Relaxed structures from a DFT study of acetylacetone (enol) adsorbed on Si(100)-(2×1), with one NH2 and one H on each dimer, and every NH2 on the same side of the row

They can include metastable forms and reference structures, such as a clean host or a free molecule. Learned potentials proposed many of the starting structures, and made any amorphous part.

A slab (C5H36N4O2Si56), relaxed in r2SCAN+rVV10 with the first 32 atoms held:
103
Lattice="10.8715 0 0 0 10.8715 0 0 0 32" pbc="T T F"
H 0.806 0.806 5.006
H 6.239 0.804 5
H 1.912 1.912 5.006
H 7.35 1.914 5
H 3.524 3.524 5.006
H 8.957 3.522 5
H 4.63 4.63 5.006
H 10.068 4.632 5
H 0.804 6.239 5
H 6.242 6.242 5.006
H 7.348 7.348 5.006
H 1.914 7.35 5
H 3.522 8.957 5
H 8.959 8.959 5.006
H 4.632 10.068 5
H 10.066 10.066 5.006
Si 0 0 5.928
Si 5.436 0 5.928
Si 2.718 2.718 5.928
Si 8.154 2.718 5.928
Si 0 5.436 5.928
Si 5.436 5.436 5.928
Si 2.718 8.154 5.928
Si 8.154 8.154 5.928
Si 4.077 1.359 7.287
Si 9.513 1.359 7.287
Si 1.359 4.077 7.287
Si 6.795 4.077 7.287
Si 4.077 6.795 7.287
Si 9.513 6.795 7.287
Si 1.359 9.513 7.287
Si 6.795 9.513 7.287
Si 8.131 0.022 8.646
Si 5.459 2.692 8.642
Si 10.848 2.741 8.643
Si 8.176 5.417 8.645
Si 2.695 5.46 8.643
Si 0.018 8.133 8.646
Si 5.414 8.177 8.645
Si 2.744 10.848 8.643
Si 1.36 1.357 9.914
Si 4.077 4.074 9.914
Si 6.799 6.802 9.925
Si 9.506 9.51 9.929
Si 6.793 1.355 10.083
Si 9.513 4.078 10.08
Si 1.358 6.797 10.08
Si 4.081 9.514 10.084
Si 2.72 2.714 11.231
Si 5.447 5.423 11.226
Si 0.01 10.865 11.233
Si 8.148 8.157 11.263
Si 8.16 2.71 11.475
Si 0.005 5.434 11.479
Si 2.723 8.15 11.478
Si 5.445 10.862 11.491
Si 9.609 1.295 12.713
Si 4.005 1.428 12.717
Si 1.448 4.013 12.721
Si 6.734 4.147 12.721
Si 4.168 6.717 12.704
Si 9.445 6.859 12.733
Si 1.296 9.584 12.729
Si 6.877 9.452 12.771
Si 2.208 0.518 13.936
Si 4.93 3.223 13.919
Si 7.636 5.952 13.937
Si 10.37 8.658 13.939
Si 0.517 2.24 13.962
Si 3.24 4.951 13.956
Si 5.907 7.668 13.977
Si 8.695 10.401 13.978
H 2.579 0.161 15.339
H 5.312 2.826 15.308
H 8.013 5.559 15.336
H 10.752 8.285 15.341
N 5.293 8.106 15.533
N 8.457 0.075 15.615
N 0.19 2.733 15.608
N 2.909 5.459 15.602
H 7.973 0.957 15.725
H 10.54 3.597 15.702
H 2.401 6.333 15.677
H 4.842 7.375 16.068
H 5.766 8.765 16.14
H 10.61 2.027 16.18
H 2.428 4.765 16.163
H 8.073 10.286 16.279
H 3.506 9.406 16.897
H 5.903 4.28 17.238
H 6.661 0.847 17.642
O 5.87 10.449 17.578
O 6.772 1.869 17.729
C 4.71 0.033 17.781
C 3.567 9.941 17.848
C 4.485 1.428 17.95
C 5.545 2.306 17.913
H 3.483 1.803 18.096
C 5.424 3.775 18.081
H 4.385 4.088 18.142
H 2.617 10.432 18.05
H 3.773 9.201 18.625
H 5.954 4.082 18.986

A slab (C5H36N4O2Si56), relaxed in r2SCAN+rVV10 with the first 32 atoms held:
103
Lattice="10.8715 0 0 0 10.8715 0 0 0 32" pbc="T T F"
H 0.806 0.806 5.006
H 6.239 0.804 5
H 1.912 1.912 5.006
H 7.35 1.914 5
H 3.524 3.524 5.006
H 8.957 3.522 5
H 4.63 4.63 5.006
H 10.068 4.632 5
H 0.804 6.239 5
H 6.242 6.242 5.006
H 7.348 7.348 5.006
H 1.914 7.35 5
H 3.522 8.957 5
H 8.959 8.959 5.006
H 4.632 10.068 5
H 10.066 10.066 5.006
Si 0 0 5.928
Si 5.436 0 5.928
Si 2.718 2.718 5.928
Si 8.154 2.718 5.928
Si 0 5.436 5.928
Si 5.436 5.436 5.928
Si 2.718 8.154 5.928
Si 8.154 8.154 5.928
Si 4.077 1.359 7.287
Si 9.513 1.359 7.287
Si 1.359 4.077 7.287
Si 6.795 4.077 7.287
Si 4.077 6.795 7.287
Si 9.513 6.795 7.287
Si 1.359 9.513 7.287
Si 6.795 9.513 7.287
Si 8.129 0.024 8.647
Si 5.459 2.692 8.641
Si 10.847 2.744 8.643
Si 8.177 5.416 8.645
Si 2.691 5.46 8.643
Si 0.016 8.135 8.644
Si 5.416 8.178 8.644
Si 2.742 10.851 8.644
Si 1.359 1.364 9.916
Si 4.074 4.072 9.909
Si 6.8 6.801 9.924
Si 9.506 9.513 9.929
Si 6.795 1.361 10.086
Si 9.51 4.077 10.085
Si 1.349 6.796 10.078
Si 4.086 9.52 10.081
Si 0 0.008 11.232
Si 2.721 2.718 11.237
Si 5.439 5.424 11.218
Si 8.153 8.155 11.261
Si 8.158 2.713 11.487
Si 10.87 5.433 11.485
Si 2.723 8.153 11.458
Si 5.449 10.87 11.494
Si 9.605 1.297 12.735
Si 4.006 1.435 12.729
Si 1.45 4.017 12.725
Si 6.721 4.155 12.722
Si 4.162 6.725 12.688
Si 9.439 6.859 12.747
Si 1.303 9.592 12.7
Si 6.889 9.457 12.766
Si 2.203 0.514 13.933
Si 4.922 3.24 13.939
Si 10.403 8.655 13.923
Si 0.514 2.253 13.975
Si 3.234 4.97 13.96
Si 7.619 5.953 13.951
Si 5.915 7.67 13.956
Si 8.714 10.378 13.995
H 2.583 0.12 15.329
H 5.303 2.867 15.341
H 10.851 8.293 15.303
H 7.953 5.553 15.351
N 0.183 2.745 15.605
N 2.915 5.491 15.601
N 5.435 8.113 15.583
H 4.939 8.996 15.636
H 2.265 6.266 15.679
N 8.484 10.82 15.669
H 10.771 3.702 15.786
H 7.724 0.586 15.87
H 4.86 7.405 16.031
H 10.498 2.104 16.157
H 2.588 4.76 16.223
H 8.449 10.034 16.308
H 9.603 7.113 16.881
O 10.065 5.644 17.035
O 8.997 7.898 17.133
H 8.698 3.217 17.522
H 6.526 8.677 17.678
C 9.224 5.237 17.875
C 8.159 7.415 18.027
H 10.263 3.422 18.308
C 9.239 3.792 18.281
C 8.235 6.103 18.427
C 7.161 8.391 18.523
H 7.669 9.286 18.888
H 8.749 3.628 19.239
H 7.532 5.729 19.156
H 6.546 7.969 19.314

A slab (C5H36N4O2Si56), relaxed in r2SCAN+rVV10 with the first 32 atoms held:
103
Lattice="10.8715 0 0 0 10.8715 0 0 0 32" pbc="T T F"
H 0.806 0.806 5.006
H 6.239 0.804 5
H 1.912 1.912 5.006
H 7.35 1.914 5
H 3.524 3.524 5.006
H 8.957 3.522 5
H 4.63 4.63 5.006
H 10.068 4.632 5
H 0.804 6.239 5
H 6.242 6.242 5.006
H 7.348 7.348 5.006
H 1.914 7.35 5
H 3.522 8.957 5
H 8.959 8.959 5.006
H 4.632 10.068 5
H 10.066 10.066 5.006
Si 0 0 5.928
Si 5.436 0 5.928
Si 2.718 2.718 5.928
Si 8.154 2.718 5.928
Si 0 5.436 5.928
Si 5.436 5.436 5.928
Si 2.718 8.154 5.928
Si 8.154 8.154 5.928
Si 4.077 1.359 7.287
Si 9.513 1.359 7.287
Si 1.359 4.077 7.287
Si 6.795 4.077 7.287
Si 4.077 6.795 7.287
Si 9.513 6.795 7.287
Si 1.359 9.513 7.287
Si 6.795 9.513 7.287
Si 8.13 0.024 8.642
Si 5.458 2.699 8.644
Si 10.848 2.743 8.643
Si 8.172 5.415 8.645
Si 2.696 5.459 8.644
Si 0.026 8.13 8.642
Si 5.413 8.176 8.645
Si 2.741 10.847 8.642
Si 1.359 1.359 9.915
Si 4.081 4.085 9.924
Si 6.788 6.793 9.928
Si 9.514 9.512 9.912
Si 6.795 1.362 10.079
Si 9.511 4.08 10.08
Si 1.364 6.796 10.083
Si 4.075 9.511 10.082
Si 2.73 2.708 11.228
Si 8.165 8.147 11.23
Si 0.002 10.87 11.23
Si 5.431 5.44 11.262
Si 8.158 2.716 11.479
Si 0.006 5.433 11.478
Si 2.728 8.146 11.489
Si 5.442 10.866 11.473
Si 9.602 1.296 12.721
Si 4.018 1.431 12.721
Si 1.451 4.002 12.707
Si 6.726 4.142 12.733
Si 9.45 6.866 12.727
Si 6.893 9.45 12.708
Si 1.286 9.582 12.714
Si 4.161 6.737 12.768
Si 2.213 0.505 13.915
Si 4.916 3.237 13.939
Si 7.653 5.941 13.937
Si 10.361 8.672 13.934
Si 0.524 2.233 13.957
Si 3.189 4.957 13.979
Si 5.981 7.684 13.972
Si 8.671 10.394 13.961
H 2.593 0.104 15.303
H 5.295 2.843 15.337
H 8.035 5.57 15.339
H 10.733 8.314 15.336
N 2.58 5.412 15.533
N 8.34 0.012 15.607
N 0.2 2.738 15.605
N 5.747 8.236 15.608
H 7.823 0.878 15.703
H 10.559 3.609 15.685
H 5.279 9.129 15.71
H 2.134 4.688 16.082
H 3.054 6.082 16.127
H 10.599 2.04 16.17
H 7.885 10.178 16.176
H 5.347 7.586 16.272
H 0.827 6.78 16.943
H 3.251 1.637 17.136
O 3.191 7.819 17.561
H 4.008 9.074 17.608
O 4.141 10.094 17.684
C 2.043 8.3 17.778
C 0.883 7.359 17.869
C 1.85 9.7 17.945
C 2.926 10.558 17.883
C 2.836 1.159 18.026
H 10.811 7.874 18.034
H 0.858 10.097 18.104
H 1.809 1.489 18.159
H 1.065 6.654 18.683
H 3.441 1.482 18.877

A slab (C5H36N4O2Si56), relaxed in r2SCAN+rVV10 with the first 32 atoms held:
103
Lattice="10.8715 0 0 0 10.8715 0 0 0 32" pbc="T T F"
H 0.806 0.806 5.006
H 6.239 0.804 5
H 1.912 1.912 5.006
H 7.35 1.914 5
H 3.524 3.524 5.006
H 8.957 3.522 5
H 4.63 4.63 5.006
H 10.068 4.632 5
H 0.804 6.239 5
H 6.242 6.242 5.006
H 7.348 7.348 5.006
H 1.914 7.35 5
H 3.522 8.957 5
H 8.959 8.959 5.006
H 4.632 10.068 5
H 10.066 10.066 5.006
Si 0 0 5.928
Si 5.436 0 5.928
Si 2.718 2.718 5.928
Si 8.154 2.718 5.928
Si 0 5.436 5.928
Si 5.436 5.436 5.928
Si 2.718 8.154 5.928
Si 8.154 8.154 5.928
Si 4.077 1.359 7.287
Si 9.513 1.359 7.287
Si 1.359 4.077 7.287
Si 6.795 4.077 7.287
Si 4.077 6.795 7.287
Si 9.513 6.795 7.287
Si 1.359 9.513 7.287
Si 6.795 9.513 7.287
Si 8.13 0.024 8.644
Si 5.459 2.698 8.644
Si 10.847 2.741 8.644
Si 8.173 5.414 8.644
Si 2.696 5.459 8.644
Si 0.025 8.131 8.643
Si 5.414 8.176 8.645
Si 2.74 10.846 8.642
Si 1.357 1.355 9.915
Si 4.082 4.082 9.922
Si 6.789 6.791 9.926
Si 9.513 9.512 9.916
Si 6.795 1.363 10.083
Si 9.508 4.076 10.081
Si 1.361 6.796 10.082
Si 4.076 9.511 10.081
Si 2.729 2.706 11.224
Si 8.164 8.143 11.233
Si 0.002 10.866 11.236
Si 5.431 5.439 11.257
Si 8.153 2.719 11.489
Si 0.004 5.428 11.473
Si 2.731 8.142 11.484
Si 5.439 10.869 11.476
Si 9.585 1.278 12.728
Si 4.011 1.432 12.725
Si 1.431 3.981 12.699
Si 6.718 4.147 12.743
Si 9.448 6.859 12.726
Si 6.877 9.437 12.708
Si 1.292 9.575 12.712
Si 4.149 6.719 12.76
Si 2.211 0.502 13.919
Si 7.645 5.95 13.945
Si 10.359 8.672 13.92
Si 0.494 2.206 13.961
Si 4.918 3.228 13.956
Si 3.183 4.914 13.966
Si 5.953 7.679 13.974
Si 8.632 10.382 13.963
H 2.598 0.096 15.304
H 8.029 5.578 15.347
H 10.742 8.302 15.321
H 5.285 2.846 15.356
N 8.092 0.019 15.527
N 0.005 2.561 15.605
N 2.565 5.198 15.577
H 1.648 5.63 15.581
N 5.689 8.246 15.604
H 9.984 3.033 15.693
H 5.152 9.101 15.69
H 8.749 0.513 16.116
H 0.694 3.076 16.143
H 7.546 10.228 16.065
H 3.141 5.706 16.24
H 5.329 7.579 16.275
H 0.211 6.994 17.127
H 2.984 1.393 17.301
O 3.159 7.542 17.698
H 3.881 8.896 17.721
O 3.906 9.916 17.774
C 1.976 7.932 17.876
C 2.644 10.267 17.922
H 1.358 1.099 17.965
C 0.873 6.92 17.995
C 1.652 9.317 17.973
C 2.414 0.855 18.06
H 1.285 5.916 18.057
H 0.623 9.625 18.096
H 0.258 7.128 18.873
H 2.779 1.187 19.035

A slab (C5H36N4O2Si56), relaxed in r2SCAN+rVV10 with the first 32 atoms held:
103
Lattice="10.8715 0 0 0 10.8715 0 0 0 32" pbc="T T F"
H 0.806 0.806 5.006
H 6.239 0.804 5
H 1.912 1.912 5.006
H 7.35 1.914 5
H 3.524 3.524 5.006
H 8.957 3.522 5
H 4.63 4.63 5.006
H 10.068 4.632 5
H 0.804 6.239 5
H 6.242 6.242 5.006
H 7.348 7.348 5.006
H 1.914 7.35 5
H 3.522 8.957 5
H 8.959 8.959 5.006
H 4.632 10.068 5
H 10.066 10.066 5.006
Si 0 0 5.928
Si 5.436 0 5.928
Si 2.718 2.718 5.928
Si 8.154 2.718 5.928
Si 0 5.436 5.928
Si 5.436 5.436 5.928
Si 2.718 8.154 5.928
Si 8.154 8.154 5.928
Si 4.077 1.359 7.287
Si 9.513 1.359 7.287
Si 1.359 4.077 7.287
Si 6.795 4.077 7.287
Si 4.077 6.795 7.287
Si 9.513 6.795 7.287
Si 1.359 9.513 7.287
Si 6.795 9.513 7.287
Si 8.134 0.019 8.647
Si 5.463 2.691 8.642
Si 10.853 2.727 8.644
Si 8.172 5.424 8.642
Si 2.69 5.465 8.637
Si 0.019 8.135 8.648
Si 5.424 8.175 8.645
Si 2.731 10.855 8.645
Si 1.342 1.342 9.949
Si 4.072 4.078 9.899
Si 6.815 6.815 9.944
Si 9.513 9.515 9.937
Si 6.797 1.349 10.084
Si 9.507 4.07 10.053
Si 1.358 6.801 10.081
Si 4.083 9.521 10.059
Si 2.72 2.722 11.223
Si 5.435 5.433 11.212
Si 8.178 8.174 11.294
Si 10.856 10.846 11.296
Si 10.867 5.412 11.448
Si 8.169 2.71 11.461
Si 2.736 8.171 11.458
Si 5.432 10.86 11.479
Si 3.996 1.434 12.706
Si 1.446 4.02 12.705
Si 6.709 4.127 12.681
Si 4.157 6.729 12.692
Si 9.446 6.813 12.726
Si 9.607 1.321 12.752
Si 6.848 9.437 12.764
Si 1.327 9.582 12.752
Si 4.901 3.245 13.903
Si 3.233 4.966 13.94
Si 7.621 5.896 13.908
Si 2.227 0.532 13.966
Si 0.531 2.273 13.99
Si 5.91 7.634 13.973
Si 10.842 8.163 14.05
Si 8.229 10.822 14.084
H 0.918 7.208 14.714
N 7.202 1.028 14.929
H 7.434 1.988 15.122
H 2.714 0.198 15.335
H 6.293 0.78 15.285
H 5.22 2.942 15.334
H 7.974 5.437 15.289
O 9.014 10.003 15.303
N 5.329 8.074 15.549
N 0.213 2.881 15.585
H 10.756 3.835 15.64
N 3.002 5.445 15.607
C 10.028 9.019 15.595
H 2.343 6.203 15.748
H 4.772 7.366 16.016
H 8.484 7.53 15.956
H 10.58 2.297 16.245
H 2.762 4.692 16.241
H 5.98 8.493 16.199
H 1.231 9.155 16.364
C 0.274 9.664 16.37
C 9.341 7.967 16.469
H 9.251 0.243 16.674
H 10.031 7.165 16.737
C 0.18 10.758 17.143
O 9.914 0.625 17.285
H 8.996 8.443 17.392
H 1.556 1.452 17.572
C 1.307 0.45 17.934
H 2.191 10.692 17.859
H 1.017 0.542 18.983

A slab (C5H36N4O2Si56), relaxed in r2SCAN+rVV10 with the first 32 atoms held:
103
Lattice="10.8715 0 0 0 10.8715 0 0 0 32" pbc="T T F"
H 0.806 0.806 5.006
H 6.239 0.804 5
H 1.912 1.912 5.006
H 7.35 1.914 5
H 3.524 3.524 5.006
H 8.957 3.522 5
H 4.63 4.63 5.006
H 10.068 4.632 5
H 0.804 6.239 5
H 6.242 6.242 5.006
H 7.348 7.348 5.006
H 1.914 7.35 5
H 3.522 8.957 5
H 8.959 8.959 5.006
H 4.632 10.068 5
H 10.066 10.066 5.006
Si 0 0 5.928
Si 5.436 0 5.928
Si 2.718 2.718 5.928
Si 8.154 2.718 5.928
Si 0 5.436 5.928
Si 5.436 5.436 5.928
Si 2.718 8.154 5.928
Si 8.154 8.154 5.928
Si 4.077 1.359 7.287
Si 9.513 1.359 7.287
Si 1.359 4.077 7.287
Si 6.795 4.077 7.287
Si 4.077 6.795 7.287
Si 9.513 6.795 7.287
Si 1.359 9.513 7.287
Si 6.795 9.513 7.287
Si 8.134 0.012 8.645
Si 5.456 2.705 8.642
Si 10.844 2.746 8.638
Si 8.172 5.415 8.647
Si 2.708 5.456 8.644
Si 0.012 8.139 8.644
Si 5.417 8.173 8.647
Si 2.744 10.843 8.642
Si 1.355 1.36 9.899
Si 4.098 4.094 9.943
Si 6.793 6.793 9.936
Si 9.494 9.496 9.95
Si 6.79 1.355 10.057
Si 9.508 4.078 10.081
Si 1.367 6.805 10.054
Si 4.085 9.508 10.083
Si 10.868 0.01 11.225
Si 2.723 2.709 11.211
Si 5.461 5.45 11.295
Si 8.133 8.127 11.293
Si 0.022 5.446 11.446
Si 5.45 0.002 11.469
Si 8.144 2.696 11.461
Si 2.724 8.141 11.47
Si 9.594 1.301 12.723
Si 4.008 1.435 12.699
Si 1.44 4.005 12.678
Si 6.73 4.107 12.745
Si 9.492 6.863 12.735
Si 1.307 9.607 12.689
Si 4.127 6.709 12.758
Si 6.881 9.472 12.753
Si 2.198 0.54 13.906
Si 0.518 2.251 13.94
Si 4.903 3.212 13.948
Si 10.419 8.681 13.924
Si 3.162 4.93 13.982
Si 8.702 10.39 13.979
Si 8.138 5.463 14.054
Si 5.502 8.096 14.08
H 9.075 4.501 14.722
N 4.402 9.111 14.909
H 3.463 8.834 15.151
H 2.5 0.224 15.338
H 5.252 2.717 15.315
O 6.337 7.332 15.304
H -0.001 8.341 15.307
H 4.643 10.008 15.3
N 2.49 5.395 15.503
N 8.424 0.014 15.629
N 0.28 2.733 15.606
C 7.288 6.288 15.596
H 10.457 3.458 15.746
H 7.912 0.875 15.766
H 1.876 4.712 15.932
H 8.829 7.777 15.968
H 0.077 1.971 16.244
H 3.077 5.848 16.195
H 8.085 10.186 16.277
H 7.1 4.223 16.37
C 6.608 5.188 16.365
C 8.355 6.94 16.48
H 5.2 7.117 16.66
H 9.132 6.226 16.757
C 5.509 5.308 17.128
O 4.795 6.462 17.263
H 7.881 7.304 17.397
H 3.917 3.953 17.542
H 5.534 3.303 17.861
C 4.916 4.196 17.918
H 4.809 4.495 18.963
